Relaxed structures: Hf2Pd2Au

Films of Hf2Pd2Au were cut with (001) or (110) faces. Each has the bulk's composition, and bare surfaces. Indices refer to the conventional cell of the ordered crystal (Cmcm). The in-plane lattice was held at the bulk's, and all atoms relaxed.

Hf2Pd2Au (Cmcm), relaxed in PBEsol:
{"group": "Cmcm", "cell": {"a": 14.72, "b": 4.908, "c": 4.851}, "sites": [["Au", "4c", 0, 0.292, 0.25], ["Hf", "8g", 0.1129, 0.2339, 0.75], ["Pd", "8g", 0.1979, 0.2733, 0.25]]}

The (001) surface of Hf2Pd2Au (Cmcm), 9.7 Å film, relaxed in r2SCAN:
20
Lattice="4.9295 0 0 -2.4648 7.4313 0 0 0 20.2757" pbc="T T F"
Hf 3.697 1.713 6.498
Hf 1.233 5.718 6.498
Au 1.233 0 6.614
Pd 1.233 2.926 6.552
Pd -1.232 4.505 6.552
Au 3.697 0 8.745
Hf 1.232 1.683 8.905
Pd 3.697 2.912 8.913
Pd 1.232 4.52 8.913
Hf -1.232 5.748 8.905
Hf 3.697 1.683 11.371
Pd 1.232 2.912 11.363
Pd -1.232 4.52 11.363
Hf 1.232 5.748 11.371
Au 1.232 0 11.531
Au 3.697 0 13.661
Pd 3.697 2.926 13.723
Pd 1.232 4.505 13.723
Hf 1.232 1.713 13.778
Hf -1.233 5.718 13.778

The (001) surface of Hf2Pd2Au (Cmcm), 9.7 Å film, relaxed in PBEsol:
20
Lattice="4.9086 0 0 -2.4543 7.36 0 0 0 20.2757" pbc="T T F"
Hf 3.681 1.692 6.509
Hf 1.227 5.668 6.509
Au 1.227 0 6.632
Pd 1.227 2.901 6.572
Pd -1.228 4.459 6.572
Au 3.682 0 8.768
Hf 1.227 1.664 8.916
Pd 3.682 2.888 8.918
Pd 1.227 4.472 8.918
Hf -1.227 5.696 8.916
Hf 3.681 1.664 11.36
Pd 1.227 2.888 11.358
Pd -1.227 4.472 11.358
Hf 1.227 5.696 11.36
Au 1.227 0 11.507
Au 3.682 0 13.644
Pd 3.682 2.901 13.703
Pd 1.228 4.459 13.703
Hf 1.228 1.692 13.766
Hf -1.227 5.668 13.766

The (110) surface of Hf2Pd2Au (Cmcm), 9.3 Å film, relaxed in r2SCAN:
20
Lattice="4.881 0 0 0 7.8293 0 0 0 21.6148" pbc="T T F"
Pd 3.661 4.576 6.647
Hf 1.22 5.825 6.873
Au 3.661 7.354 7.461
Hf 1.22 1.191 7.807
Pd 3.661 2.312 8.308
Pd 1.22 3.846 8.591
Hf 3.661 5.014 9.163
Au 1.22 6.681 9.506
Hf 3.661 0.421 10.184
Pd 1.22 1.631 10.46
Pd 3.661 3.064 11.154
Hf 1.22 4.274 11.431
Au 3.661 5.844 12.109
Hf 1.22 7.51 12.452
Pd 3.661 0.849 13.024
Pd 1.22 2.383 13.306
Hf 3.661 3.504 13.808
Au 1.22 5.17 14.154
Hf 3.661 6.699 14.742
Pd 1.22 0.119 14.968

The (110) surface of Hf2Pd2Au (Cmcm), 9.3 Å film, relaxed in PBEsol:
20
Lattice="4.8506 0 0 0 7.7584 0 0 0 21.6148" pbc="T T F"
Pd 3.638 4.539 6.681
Hf 1.213 5.781 6.875
Au 3.638 7.296 7.489
Hf 1.213 1.189 7.797
Pd 3.638 2.301 8.341
Pd 1.213 3.819 8.591
Hf 3.638 4.976 9.187
Au 1.213 6.63 9.501
Hf 3.638 0.411 10.201
Pd 1.213 1.626 10.442
Pd 3.638 3.026 11.172
Hf 1.213 4.242 11.414
Au 3.638 5.781 12.114
Hf 1.213 7.435 12.428
Pd 3.638 0.833 13.023
Pd 1.213 2.351 13.274
Hf 3.638 3.463 13.817
Au 1.213 5.115 14.126
Hf 3.638 6.63 14.74
Pd 1.213 0.114 14.934
